Relaxed point defects in HgP2 (P63/mmc)

Each is one defect in a periodic cell, named by the atoms that it adds and removes. Nearby atoms may have rearranged, and its site needn't be the most stable one. Unless it was free, the lattice is the bulk crystal's, which may come from another functional.

One interstitial P atom (Hg18P37, charge -1), relaxed in r2SCAN+rVV10:
55
Lattice="9.7908 0 0 4.8954 8.4791 0 0 0 14.6328" pbc="T T T"
P 3.206 2.102 0.312
P 13.045 7.76 0.431
P 6.46 2.151 0.532
P 9.763 2.164 0.547
P 11.398 5.021 0.513
P 4.857 5.06 0.452
P 8.118 4.932 0.671
P 9.76 7.871 0.756
P 6.581 8.028 1.007
P 3.081 0.979 2.222
Hg 6.229 5.353 3.522
Hg 9.693 5.305 3.603
Hg 12.952 5.58 3.611
Hg 8.174 2.549 3.744
Hg 5.065 2.61 3.692
Hg 1.669 2.852 3.821
Hg 11.335 8.245 3.798
Hg 4.896 8.342 3.825
Hg 8.068 7.713 4.228
P 3.273 1.764 6.625
P 6.55 1.763 6.699
P 9.79 1.783 6.691
P 4.919 4.601 6.722
P 11.443 4.638 6.749
P 8.182 4.612 6.772
P 6.56 7.365 6.779
P 9.816 7.398 6.785
P 13.078 7.396 6.758
P 1.658 0.841 7.877
P 8.174 0.832 7.937
P 4.892 0.858 7.907
P 3.284 3.615 7.897
P 6.543 3.641 7.94
P 9.831 3.648 7.948
P 4.894 6.451 8
P 8.193 6.481 8.034
P 11.473 6.489 8.031
Hg 0.091 0.03 10.88
Hg 6.65 0.02 10.936
Hg 8.29 2.866 10.925
Hg 3.323 5.666 10.892
Hg 3.371 0.047 10.989
Hg 1.758 2.854 10.996
Hg 5.035 2.874 10.964
Hg 6.623 5.718 11
Hg 9.861 5.703 10.985
P 4.794 6.832 13.786
P 4.917 1.103 13.93
P 3.241 4.088 13.921
P 11.337 6.915 13.947
P 1.528 1.041 13.986
P 8.12 1.236 13.978
P 6.516 4.056 13.982
P 9.742 4.072 14
P 8.062 6.941 14.326

One interstitial P atom (Hg18P37, charge -3), loosely relaxed in r2SCAN+rVV10:
55
Lattice="9.7908 0 0 4.8954 8.4791 0 0 0 14.6328" pbc="T T T"
P 6.729 1.552 0.202
P 13.164 7.391 0.237
P 10.054 7.306 0.322
P 5.053 4.469 0.528
P 3.573 1.562 0.587
P 8.283 4.458 0.604
P 6.722 7.239 0.572
P 11.612 4.383 0.941
P 10.147 1.66 1.111
P 1.981 2.556 2.325
Hg 9.659 5.664 3.437
Hg 7.776 2.634 3.455
Hg 12.989 5.68 3.451
Hg 3.311 0.016 3.66
Hg 4.716 2.961 3.75
Hg 6.505 5.633 3.683
Hg 11.359 8.397 3.704
Hg 14.587 8.372 3.811
Hg 10.722 3.014 4.481
P 3.109 2.002 6.582
P 9.615 2.102 6.602
P 4.74 4.874 6.688
P 8.021 4.876 6.732
P 11.246 4.921 6.745
P 6.393 7.656 6.687
P 6.443 1.981 6.795
P 9.732 7.68 6.806
P 12.903 7.747 6.925
P 1.446 1.141 7.761
P 3.102 3.871 7.829
P 4.748 1.147 7.923
P 6.373 3.929 7.908
P 9.653 3.892 7.901
P 8.04 6.776 7.946
P 4.795 6.725 7.976
P 11.325 6.752 8.091
P 7.819 1.036 8.241
Hg 9.742 0.008 10.875
Hg 3.391 5.645 10.908
Hg 6.694 5.714 10.916
Hg 3.214 0.077 10.987
Hg 1.693 2.833 11.019
Hg 5.011 2.87 10.973
Hg 8.281 2.889 11.016
Hg 9.932 5.649 10.96
Hg 11.296 8.467 10.969
P 8.364 0.74 13.63
P 5.006 0.695 13.7
P 11.612 6.29 13.755
P 6.689 3.572 13.903
P 5.098 6.343 13.929
P 8.35 6.304 13.97
P 3.343 3.536 14.127
P 1.753 0.762 14.228
P 10.015 3.402 14.325

One interstitial P atom (Hg18P37, charge +2, atomic moments summing to 0.5 μB), loosely relaxed in r2SCAN+rVV10:
55
Lattice="9.7908 0 0 4.8954 8.4791 0 0 0 14.6328" pbc="T T T"
P 3.323 1.929 0.472
P 6.585 1.923 0.467
P 8.19 4.745 0.514
P 4.944 4.76 0.479
P 11.458 4.788 0.488
P 9.836 7.548 0.505
P 13.092 7.583 0.52
P 9.82 1.953 0.607
P 6.586 7.536 0.575
P 3.323 1.933 2.615
Hg 5.465 3.191 3.049
Hg 7.8 7.937 3.546
Hg 11.647 3.846 3.632
Hg 9.24 5.307 3.632
Hg 13.313 6.41 3.605
Hg 10.904 8.112 3.722
Hg 0.314 0.533 3.8
Hg 7.996 2.322 3.805
Hg 6.288 5.542 4.213
P 3.184 1.786 6.754
P 6.45 1.791 6.78
P 9.72 1.797 6.819
P 8.079 4.601 6.822
P 11.354 4.599 6.799
P 6.424 7.411 6.83
P 9.705 7.427 6.767
P 12.992 7.436 6.8
P 4.824 4.611 6.857
P 1.575 0.85 8.001
P 4.813 0.842 7.97
P 8.079 0.851 8.005
P 3.18 3.647 8.017
P 6.458 3.65 8.041
P 9.728 3.683 8.033
P 8.083 6.498 8.01
P 11.344 6.505 7.984
P 4.799 6.499 8.065
Hg 3.356 0.041 10.979
Hg 0.107 0.059 10.981
Hg 8.266 2.82 10.98
Hg 1.76 2.871 10.968
Hg 5.012 2.855 10.97
Hg 9.856 5.646 10.998
Hg 3.361 5.707 11.01
Hg 6.618 5.694 10.969
Hg 11.5 8.473 10.972
P 4.973 0.95 13.923
P 8.25 0.992 13.943
P 3.305 3.841 13.926
P 6.576 3.812 13.893
P 9.836 3.793 13.948
P 8.194 6.629 13.928
P 4.946 6.663 13.936
P 11.48 6.661 13.89
P 1.639 0.96 14.045

One interstitial P atom (Hg18P37, charge -2, atomic moments summing to 0.5 μB), relaxed in r2SCAN+rVV10:
55
Lattice="9.7908 0 0 4.8954 8.4791 0 0 0 14.6328" pbc="T T T"
P 6.755 1.557 0.18
P 10.028 7.351 0.345
P 13.211 7.415 0.279
P 5.069 4.466 0.517
P 3.576 1.576 0.602
P 8.311 4.481 0.574
P 6.739 7.237 0.562
P 11.623 4.455 0.774
P 10.181 1.698 1.114
P 2.001 2.643 2.319
Hg 7.851 2.667 3.343
Hg 9.655 5.713 3.478
Hg 12.997 5.729 3.519
Hg 11.301 8.457 3.604
Hg 3.268 0.141 3.692
Hg 6.519 5.759 3.691
Hg 4.816 3.072 3.805
Hg 14.556 8.476 3.853
Hg 10.768 3.058 4.547
P 3.081 1.98 6.606
P 9.585 2.058 6.702
P 4.714 4.843 6.691
P 11.21 4.874 6.744
P 6.362 7.634 6.712
P 6.401 1.96 6.802
P 7.991 4.839 6.75
P 9.684 7.656 6.804
P 12.873 7.702 6.892
P 1.447 1.099 7.827
P 3.075 3.856 7.842
P 4.717 1.107 7.947
P 6.336 3.903 7.931
P 9.622 3.895 7.956
P 4.757 6.693 7.977
P 8.006 6.74 7.957
P 11.287 6.738 8.087
P 7.875 1.031 8.185
Hg 3.369 5.599 10.926
Hg 6.663 5.676 10.909
Hg 4.899 8.44 10.855
Hg 11.333 8.385 10.927
Hg 3.256 0.034 10.962
Hg 1.698 2.779 10.996
Hg 5.004 2.838 10.956
Hg 8.259 2.822 10.999
Hg 9.894 5.573 10.985
P 8.375 0.711 13.607
P 5.043 0.699 13.676
P 11.628 6.297 13.836
P 6.708 3.589 13.897
P 5.113 6.341 13.928
P 8.362 6.332 13.94
P 3.395 3.51 14.075
P 1.769 0.766 14.229
P 10.014 3.38 14.271

Hg in place of one P atom (Hg19P35, charge -1), loosely relaxed in r2SCAN+rVV10:
54
Lattice="9.7908 0 0 4.8954 8.4791 0 0 0 14.6328" pbc="T T T"
P 6.645 1.763 0.266
P 13.026 7.628 0.269
P 8.048 4.781 0.546
P 6.548 7.359 0.549
P 9.774 7.5 0.506
P 4.804 4.622 0.571
P 3.258 1.764 0.76
P 11.338 4.686 0.764
Hg 9.749 1.831 1.752
Hg 12.965 5.539 3.522
Hg 14.39 8.119 3.628
Hg 11.226 8.432 3.642
Hg 4.898 2.766 3.726
Hg 6.503 5.623 3.677
Hg 9.707 5.642 3.707
Hg 7.98 8.418 3.693
Hg 7.991 2.873 3.826
Hg 1.774 2.858 3.921
P 3.288 1.916 6.692
P 9.802 1.909 6.658
P 4.896 4.758 6.708
P 8.158 4.759 6.694
P 11.433 4.764 6.676
P 6.54 7.574 6.712
P 6.54 1.908 6.772
P 9.822 7.597 6.776
P 13.065 7.59 6.773
P 1.647 1.002 7.896
P 3.259 3.811 7.91
P 6.532 3.828 7.93
P 9.811 3.801 7.865
P 8.174 6.637 7.941
P 4.899 1.005 8.007
P 8.178 0.997 7.991
P 4.919 6.634 7.951
P 11.447 6.62 7.978
Hg 6.658 0.117 10.789
Hg 0.199 0.142 10.929
Hg 3.385 0.085 10.923
Hg 5.02 2.912 10.946
Hg 6.669 5.736 10.854
Hg 3.426 5.78 10.946
Hg 9.96 5.798 10.889
Hg 1.78 2.958 11.024
Hg 8.356 2.993 10.978
P 7.949 0.765 13.42
P 6.457 3.789 13.939
P 4.898 6.465 13.942
P 8.17 6.578 13.901
P 4.779 0.942 13.988
P 11.38 6.424 13.999
P 3.11 3.639 14.151
P 1.46 0.902 14.41
P 9.676 3.561 14.433

Hg in place of one P atom (Hg19P35, charge -3), loosely relaxed in r2SCAN+rVV10:
54
Lattice="9.7908 0 0 4.8954 8.4791 0 0 0 14.6328" pbc="T T T"
P 6.577 1.888 0.3
P 13.026 7.766 0.338
P 4.801 4.786 0.534
P 9.761 7.611 0.49
P 8.09 4.796 0.55
P 11.266 4.818 0.606
P 6.529 7.569 0.589
P 3.214 1.927 0.729
Hg 9.695 2.099 1.811
Hg 5.312 2.606 3.381
Hg 9.049 5.482 3.541
Hg 5.86 5.509 3.605
Hg 12.271 5.521 3.551
Hg 10.903 8.224 3.611
Hg 14.112 8.104 3.654
Hg 7.68 8.224 3.694
Hg 2.258 2.625 3.76
Hg 8.329 2.575 4.147
P 6.756 1.893 6.303
P 9.944 1.806 6.622
P 4.965 4.695 6.64
P 11.506 4.698 6.72
P 8.252 4.755 6.667
P 13.154 7.467 6.665
P 3.446 1.817 6.848
P 6.701 7.541 6.786
P 9.9 7.616 6.925
P 8.203 0.975 7.687
P 6.639 3.635 7.67
P 9.856 3.705 7.834
P 3.364 3.775 7.931
P 5.021 6.573 7.886
P 1.771 0.968 7.985
P 8.303 6.559 8.021
P 11.557 6.565 7.99
P 4.854 0.886 8.257
Hg 0.105 0.116 10.892
Hg 6.63 0.083 10.867
Hg 5.238 2.926 10.939
Hg 8.505 2.958 10.886
Hg 6.781 5.736 10.889
Hg 10.053 5.745 10.947
Hg 1.96 2.935 11.012
Hg 3.528 5.752 10.999
Hg 3.296 0.085 11.149
P 7.954 0.927 13.52
P 6.455 3.885 13.944
P 4.735 1.071 13.977
P 11.422 6.614 13.97
P 4.899 6.675 13.96
P 8.111 6.66 13.96
P 3.119 3.786 14.102
P 9.681 3.807 14.108
P 1.345 1.127 14.479

Hg in place of one P atom (Hg19P35, charge -2, atomic moments summing to 0.5 μB), relaxed in r2SCAN+rVV10:
54
Lattice="9.7908 0 0 4.8954 8.4791 0 0 0 14.6328" pbc="T T T"
P 6.631 1.863 0.27
P 13.028 7.724 0.282
P 4.808 4.737 0.538
P 8.081 4.829 0.518
P 6.545 7.507 0.538
P 9.769 7.592 0.467
P 3.246 1.864 0.68
P 11.298 4.769 0.655
Hg 9.758 1.964 1.707
Hg 5.492 2.655 3.598
Hg 5.821 5.562 3.625
Hg 9.054 5.601 3.558
Hg 12.287 5.594 3.568
Hg 14.12 8.159 3.638
Hg 10.949 8.293 3.625
Hg 2.375 2.703 3.692
Hg 7.654 8.28 3.675
Hg 8.518 2.735 4.112
P 9.862 1.834 6.65
P 3.348 1.843 6.738
P 6.593 1.847 6.698
P 4.938 4.694 6.707
P 8.197 4.709 6.687
P 11.468 4.697 6.684
P 13.111 7.51 6.737
P 6.615 7.521 6.774
P 9.855 7.539 6.813
P 8.229 0.944 7.913
P 6.585 3.741 7.889
P 9.832 3.728 7.855
P 3.302 3.755 7.917
P 4.959 6.573 7.946
P 1.724 0.949 7.964
P 4.939 0.936 8.041
P 8.235 6.573 8
P 11.496 6.553 7.977
Hg 6.607 0.115 10.811
Hg 0.123 0.132 10.899
Hg 5.218 2.927 10.939
Hg 6.773 5.731 10.871
Hg 10.061 5.79 10.935
Hg 3.313 0.093 10.955
Hg 1.96 2.947 11.037
Hg 8.554 3.014 10.992
Hg 3.52 5.765 10.96
P 7.94 0.859 13.436
P 6.463 3.873 13.927
P 4.903 6.601 13.933
P 8.138 6.659 13.897
P 4.797 1.044 13.952
P 11.404 6.545 13.966
P 3.125 3.752 14.102
P 9.679 3.7 14.236
P 1.442 1.025 14.342

P in place of one Hg atom (Hg17P37, charge +1), loosely relaxed in r2SCAN+rVV10:
54
Lattice="9.7908 0 0 4.8954 8.4791 0 0 0 14.6328" pbc="T T T"
P 9.853 1.867 0.54
P 4.96 4.707 0.537
P 3.33 1.889 0.558
P 6.607 1.876 0.559
P 8.228 4.705 0.564
P 11.501 4.685 0.551
P 6.577 7.537 0.573
P 9.858 7.541 0.587
P 13.118 7.53 0.586
Hg 4.466 2.777 3.606
Hg 8.51 3.163 3.575
Hg 10.114 5.895 3.582
Hg 8.008 8.053 3.553
Hg 1.338 1.876 3.71
Hg 6.454 5.41 3.676
Hg 3.247 5.274 3.811
Hg 6.458 0.916 3.987
P 13.239 7.792 4.589
P 11.408 4.669 6.637
P 6.488 7.545 6.577
P 9.747 7.601 6.628
P 3.241 1.899 6.717
P 9.725 1.894 6.664
P 4.863 4.675 6.733
P 8.13 4.711 6.684
P 13.005 7.595 6.698
P 6.476 1.941 6.848
P 1.581 0.93 7.849
P 4.868 6.621 7.831
P 8.129 6.64 7.833
P 11.349 6.579 7.816
P 9.774 3.784 7.892
P 4.843 0.935 7.98
P 8.129 0.966 7.962
P 3.208 3.782 7.952
P 6.517 3.85 8.008
Hg 3.388 0.077 10.945
Hg 4.979 2.909 10.928
Hg 1.74 2.95 10.925
Hg 8.286 2.964 10.908
Hg 0.166 0.123 10.952
Hg 6.685 0.132 10.955
Hg 6.655 5.745 10.968
Hg 3.408 5.791 10.957
Hg 9.946 5.791 10.971
P 1.711 0.929 13.973
P 4.972 0.934 13.991
P 8.223 0.919 13.97
P 3.34 3.756 13.95
P 6.606 3.761 13.977
P 9.859 3.763 13.972
P 4.948 6.599 13.974
P 8.228 6.602 14.004
P 11.496 6.59 14

P in place of one Hg atom (Hg17P37, charge +3), loosely relaxed in r2SCAN+rVV10:
54
Lattice="9.7908 0 0 4.8954 8.4791 0 0 0 14.6328" pbc="T T T"
P 6.614 1.962 0.428
P 3.36 1.947 0.466
P 9.886 1.927 0.518
P 4.967 4.73 0.475
P 8.206 4.767 0.514
P 11.494 4.769 0.546
P 6.611 7.606 0.525
P 9.863 7.615 0.526
P 13.12 7.598 0.578
Hg 5.632 3.16 3.272
Hg 7.94 8.202 3.478
Hg 2.595 2.463 3.599
Hg 8.976 2.63 3.613
Hg 9.149 5.569 3.659
Hg 6.311 0.612 4.033
Hg 12.349 5.157 3.972
Hg 5.909 5.884 3.969
P 13.139 7.516 4.491
P 9.794 1.858 6.694
P 8.111 4.69 6.734
P 6.501 7.538 6.734
P 12.995 7.477 6.719
P 9.736 7.55 6.721
P 3.235 1.879 6.806
P 6.46 1.903 6.776
P 4.868 4.649 6.816
P 11.394 4.65 6.796
P 8.137 0.914 7.852
P 4.862 6.593 7.922
P 8.125 6.578 7.944
P 11.348 6.576 7.921
P 1.595 0.931 7.989
P 4.869 0.921 8.009
P 9.729 3.726 7.95
P 6.525 3.762 8.031
P 3.227 3.749 8.051
Hg 6.565 5.687 10.832
Hg 3.3 0.032 10.912
Hg 0.055 0.064 10.925
Hg 6.582 0.068 10.946
Hg 1.717 2.885 10.923
Hg 4.973 2.859 10.929
Hg 8.274 2.886 10.924
Hg 3.328 5.734 10.932
Hg 9.871 5.717 10.923
P 1.723 0.997 13.921
P 4.984 0.989 13.889
P 8.273 0.967 13.938
P 3.313 3.843 13.911
P 6.608 3.85 13.864
P 9.863 3.833 13.967
P 4.96 6.663 13.983
P 8.243 6.655 13.95
P 11.509 6.656 13.977

P in place of one Hg atom (Hg17P37, charge -1), loosely relaxed in r2SCAN+rVV10:
54
Lattice="9.7908 0 0 4.8954 8.4791 0 0 0 14.6328" pbc="T T T"
P 6.562 1.915 0.556
P 4.921 4.719 0.609
P 8.197 4.738 0.631
P 13.197 7.629 0.551
P 3.281 1.903 0.678
P 9.749 1.933 0.666
P 11.472 4.725 0.708
P 9.807 7.599 0.726
P 6.473 7.513 0.79
P 13.808 7.954 2.471
Hg 11.145 2.615 3.642
Hg 7.837 8.434 3.64
Hg 4.661 2.716 3.685
Hg 8.016 2.758 3.681
Hg 6.588 5.574 3.677
Hg 9.984 5.687 3.726
Hg 6.355 0.065 3.823
Hg 3.425 5.57 3.907
P 11.357 4.649 6.606
P 9.685 7.536 6.631
P 12.995 7.541 6.569
P 3.197 1.859 6.701
P 6.47 1.914 6.732
P 9.728 1.865 6.74
P 4.873 4.665 6.691
P 6.456 7.534 6.722
P 8.097 4.693 6.755
P 11.368 6.58 7.754
P 4.842 0.92 7.897
P 8.098 0.89 7.902
P 3.199 3.777 7.867
P 9.73 3.757 7.947
P 4.796 6.591 7.866
P 8.086 6.597 7.936
P 1.568 0.933 7.956
P 6.497 3.771 8.009
Hg 10.092 5.637 10.901
Hg 3.426 0.001 11.01
Hg 1.768 2.818 11.014
Hg 5.042 2.819 10.995
Hg 8.303 2.812 10.966
Hg 3.569 5.648 10.966
Hg 6.863 5.659 10.985
Hg 5.067 8.467 11.01
Hg 11.574 8.454 10.956
P 8.199 1.052 13.936
P 6.564 3.82 14.009
P 4.983 6.579 14.008
P 4.896 0.948 14.062
P 3.273 3.777 14.065
P 9.861 3.825 14.071
P 8.201 6.665 14.129
P 1.617 0.91 14.19
P 11.424 6.626 14.172

P in place of one Hg atom (Hg17P37, charge -3), loosely relaxed in r2SCAN+rVV10:
54
Lattice="9.7908 0 0 4.8954 8.4791 0 0 0 14.6328" pbc="T T T"
P 8.237 4.779 0.531
P 9.847 1.942 0.578
P 3.313 1.961 0.61
P 6.597 2.01 0.57
P 5.006 4.768 0.559
P 6.562 7.608 0.589
P 11.496 4.746 0.667
P 9.822 7.621 0.729
P 13.132 7.621 0.694
Hg 6.884 0.247 3.322
Hg 3.676 5.733 3.361
Hg 3.101 0.108 3.625
Hg 4.828 2.78 3.554
Hg 8.191 3.031 3.647
Hg 6.81 5.761 3.592
Hg 10.241 5.964 3.641
Hg 11.372 2.935 3.786
P 14.365 8.292 4.676
P 13.013 7.383 6.132
P 9.561 1.603 6.216
P 6.396 7.292 6.532
P 6.29 1.723 6.629
P 3.05 1.728 6.701
P 4.73 4.49 6.679
P 8.083 4.55 6.876
P 9.694 7.285 7.02
P 11.187 4.664 7.08
P 8.015 0.658 7.545
P 1.311 0.768 7.648
P 4.648 6.501 7.649
P 4.69 0.837 7.945
P 6.376 3.575 7.883
P 3.126 3.576 7.968
P 7.916 6.47 8.047
P 9.612 3.482 8.073
P 11.197 6.45 8.38
Hg 0.091 0.101 10.867
Hg 6.696 0.156 10.938
Hg 3.381 0.078 10.961
Hg 1.798 2.918 10.994
Hg 5.07 2.901 11.047
Hg 8.399 3.001 10.978
Hg 3.338 5.761 11.03
Hg 6.55 5.754 10.96
Hg 9.817 5.771 11.084
P 6.635 3.861 13.901
P 1.692 1.008 13.991
P 8.227 0.987 14.015
P 3.336 3.849 14.033
P 9.88 3.829 13.979
P 4.943 6.681 14.001
P 8.204 6.693 14.01
P 4.966 0.99 14.078
P 11.476 6.683 14.172

P in place of one Hg atom (Hg17P37, charge +2, atomic moments summing to 0.6 μB), loosely relaxed in r2SCAN+rVV10:
54
Lattice="9.7908 0 0 4.8954 8.4791 0 0 0 14.6328" pbc="T T T"
P 3.361 1.889 0.527
P 6.626 1.879 0.538
P 9.887 1.874 0.521
P 4.984 4.712 0.523
P 8.247 4.707 0.543
P 6.609 7.547 0.537
P 11.521 4.698 0.551
P 9.881 7.544 0.563
P 13.146 7.538 0.578
Hg 4.412 2.694 3.59
Hg 8.384 3.063 3.575
Hg 9.936 5.806 3.634
Hg 7.871 8.093 3.562
Hg 1.379 2.09 3.658
Hg 6.448 5.41 3.673
Hg 3.289 5.241 3.836
Hg 6.37 0.798 3.968
P 13.167 7.711 4.546
P 6.502 7.592 6.646
P 9.773 1.911 6.69
P 8.131 4.739 6.691
P 11.419 4.698 6.677
P 9.748 7.623 6.675
P 13.004 7.583 6.708
P 3.25 1.924 6.78
P 6.476 1.958 6.824
P 4.873 4.697 6.759
P 1.598 0.964 7.932
P 8.144 0.98 7.92
P 9.771 3.808 7.901
P 4.871 6.644 7.855
P 8.132 6.646 7.874
P 11.356 6.605 7.854
P 4.866 0.964 8.014
P 3.222 3.816 7.995
P 6.531 3.854 8.011
Hg 3.378 0.045 10.935
Hg 0.147 0.099 10.949
Hg 6.674 0.105 10.945
Hg 1.728 2.925 10.915
Hg 4.973 2.882 10.917
Hg 8.272 2.936 10.887
Hg 6.645 5.714 10.934
Hg 9.956 5.759 10.941
Hg 3.409 5.77 10.955
P 1.738 0.942 13.945
P 3.358 3.77 13.946
P 4.999 0.935 13.963
P 8.253 0.925 13.962
P 6.625 3.764 13.957
P 9.887 3.774 13.962
P 4.974 6.605 13.963
P 8.257 6.6 13.977
P 11.523 6.597 13.993

P in place of one Hg atom (Hg17P37, charge -2, atomic moments summing to 0.5 μB), relaxed in r2SCAN+rVV10:
54
Lattice="9.7908 0 0 4.8954 8.4791 0 0 0 14.6328" pbc="T T T"
P 5.023 4.811 0.539
P 8.269 4.803 0.546
P 3.347 1.995 0.602
P 6.623 2.017 0.586
P 9.879 1.966 0.609
P 11.537 4.777 0.614
P 6.591 7.634 0.604
P 9.851 7.633 0.679
P 13.152 7.637 0.665
Hg 6.603 0.252 3.435
Hg 4.027 5.885 3.441
Hg 3.112 0.231 3.625
Hg 4.759 2.926 3.569
Hg 8.116 2.954 3.619
Hg 7.133 5.839 3.599
Hg 11.255 2.86 3.737
Hg 10.489 5.883 3.698
P 14.269 8.311 4.668
P 12.937 7.402 6.151
P 9.505 1.665 6.462
P 6.309 7.29 6.508
P 6.242 1.696 6.64
P 3.014 1.686 6.694
P 4.662 4.469 6.677
P 7.97 4.569 6.779
P 11.181 4.645 6.937
P 9.629 7.264 6.983
P 7.92 0.611 7.625
P 1.317 0.7 7.72
P 4.589 6.474 7.655
P 9.572 3.487 7.906
P 3.054 3.555 7.95
P 6.317 3.569 7.88
P 4.645 0.801 7.951
P 7.865 6.441 8.017
P 11.067 6.327 8.358
Hg 0.172 0.076 10.889
Hg 3.447 0.052 10.97
Hg 6.741 0.092 10.964
Hg 1.771 2.898 10.975
Hg 5.042 2.884 11.023
Hg 8.322 2.923 10.975
Hg 3.414 5.74 10.994
Hg 6.632 5.728 10.99
Hg 9.887 5.71 11.136
P 6.664 3.871 13.932
P 1.721 1.038 14.01
P 8.257 1.023 14.029
P 9.909 3.842 13.993
P 3.374 3.869 13.995
P 4.968 6.721 13.994
P 8.227 6.713 14.011
P 4.992 1.018 14.061
P 11.507 6.708 14.101

One interstitial H atom (HHg18P36, charge +1), loosely relaxed in r2SCAN+rVV10:
55
Lattice="9.7908 0 0 4.8954 8.4791 0 0 0 14.6328" pbc="T T T"
P 3.236 1.931 0.543
P 6.504 1.934 0.524
P 9.762 1.933 0.522
P 8.149 4.754 0.549
P 6.526 7.59 0.55
P 9.799 7.591 0.541
P 13.059 7.592 0.521
P 4.888 4.759 0.553
P 11.41 4.762 0.553
Hg 0.785 0.044 3.673
Hg 7.176 2.327 3.681
Hg 3.861 2.616 3.685
Hg 10.287 2.802 3.685
Hg 6.284 4.927 3.682
Hg 12.635 5.269 3.678
Hg 9.372 5.488 3.677
H 5.781 6.66 3.678
Hg 12.347 8.056 3.683
Hg 8.943 8.281 3.682
P 3.262 1.942 6.824
P 6.529 1.944 6.833
P 9.789 1.945 6.84
P 4.904 4.771 6.807
P 8.167 4.765 6.807
P 11.427 4.771 6.811
P 6.544 7.601 6.806
P 9.819 7.601 6.815
P 13.079 7.599 6.833
P 1.637 0.999 8.041
P 4.896 1.007 8.041
P 3.271 3.838 8.024
P 6.533 3.84 8.031
P 9.796 3.843 8.038
P 4.925 6.656 8.032
P 8.182 6.661 8.012
P 11.447 6.657 8.034
P 8.16 1.008 8.051
Hg 0.129 0.126 10.996
Hg 3.389 0.131 10.994
Hg 6.649 0.127 10.997
Hg 1.744 2.956 10.988
Hg 5.008 2.954 10.99
Hg 8.272 2.954 10.991
Hg 6.568 5.781 10.996
Hg 9.827 5.782 10.998
Hg 13.094 5.78 10.998
P 8.137 0.995 13.936
P 1.614 0.987 13.954
P 4.871 0.994 13.953
P 3.257 3.821 13.973
P 6.517 3.825 13.956
P 9.785 3.825 13.957
P 4.908 6.64 13.96
P 8.167 6.645 13.976
P 11.43 6.64 13.957

One interstitial H atom (HHg18P36, charge -1), loosely relaxed in r2SCAN+rVV10:
55
Lattice="9.7908 0 0 4.8954 8.4791 0 0 0 14.6328" pbc="T T T"
P 11.416 4.849 0.339
P 9.873 7.51 0.338
P 3.244 1.903 0.548
P 8.206 4.764 0.485
P 6.49 1.937 0.568
P 9.775 1.961 0.609
P 4.902 4.682 0.578
P 6.556 7.532 0.625
P 13.152 7.623 0.877
H 14.192 8.228 1.724
Hg 8.045 2.697 3.638
Hg 11.329 2.751 3.624
Hg 6.385 5.534 3.621
Hg 9.651 5.522 3.599
Hg 12.898 5.532 3.623
Hg 4.801 2.727 3.674
Hg 11.463 8.342 3.689
Hg 8.256 8.36 3.707
Hg 5.074 8.42 4.008
P 3.273 1.875 6.672
P 6.538 1.881 6.679
P 9.795 1.897 6.678
P 4.912 4.702 6.69
P 8.183 4.712 6.726
P 11.433 4.703 6.696
P 6.551 7.509 6.689
P 9.801 7.516 6.703
P 13.07 7.521 6.688
P 1.637 0.937 7.884
P 4.906 0.942 7.896
P 8.173 0.942 7.895
P 3.28 3.758 7.902
P 6.541 3.76 7.917
P 9.817 3.755 7.933
P 4.914 6.59 7.912
P 11.438 6.59 7.922
P 8.178 6.6 7.955
Hg 9.717 5.715 10.811
Hg 0.111 0.092 10.941
Hg 3.398 0.106 10.913
Hg 6.665 0.113 10.902
Hg 1.786 2.917 10.919
Hg 5.049 2.924 10.886
Hg 8.313 2.897 10.917
Hg 13.058 5.744 10.89
Hg 6.504 5.773 10.905
P 11.262 6.535 13.57
P 4.882 1.011 13.935
P 3.291 3.768 13.939
P 9.819 3.758 13.913
P 8.137 6.664 13.919
P 1.592 0.941 14.047
P 6.555 3.808 13.971
P 8.161 0.888 14.146
P 4.834 6.656 14.164

One interstitial H atom (HHg18P36, atomic moments summing to 0.6 μB), relaxed in r2SCAN+rVV10:
55
Lattice="9.7908 0 0 4.8954 8.4791 0 0 0 14.6328" pbc="T T T"
P 11.395 4.806 0.351
P 9.833 7.509 0.354
P 3.241 1.901 0.532
P 8.178 4.745 0.523
P 6.48 1.913 0.581
P 9.781 1.949 0.603
P 4.879 4.685 0.581
P 6.552 7.54 0.613
P 13.126 7.601 0.802
H 14.062 8.138 1.801
Hg 12.848 5.531 3.548
Hg 8.037 2.703 3.635
Hg 11.332 2.743 3.608
Hg 9.613 5.525 3.629
Hg 6.359 5.551 3.616
Hg 8.243 8.395 3.635
Hg 4.798 2.75 3.65
Hg 11.456 8.35 3.671
Hg 5.073 8.426 3.967
P 3.282 1.877 6.678
P 6.55 1.877 6.681
P 9.812 1.887 6.702
P 4.918 4.71 6.687
P 8.181 4.707 6.692
P 11.444 4.705 6.675
P 6.563 7.521 6.719
P 9.81 7.523 6.681
P 13.079 7.523 6.705
P 1.656 0.946 7.913
P 4.916 0.937 7.891
P 8.178 0.944 7.909
P 3.284 3.767 7.895
P 6.548 3.764 7.905
P 9.818 3.779 7.911
P 4.924 6.588 7.925
P 8.2 6.585 7.931
P 11.437 6.586 7.908
Hg 3.417 0.096 10.897
Hg 6.724 0.139 10.9
Hg 1.779 2.95 10.905
Hg 5.019 2.909 10.877
Hg 8.292 2.949 10.913
Hg 6.575 5.729 10.927
Hg 3.357 5.78 10.889
Hg 0.169 0.121 10.962
Hg 9.814 5.756 11.061
P 11.271 6.535 13.606
P 4.878 1 13.92
P 9.775 3.745 13.919
P 3.281 3.766 13.919
P 8.112 6.628 13.927
P 1.594 0.942 14.014
P 6.534 3.791 13.993
P 8.161 0.91 14.128
P 4.854 6.644 14.134
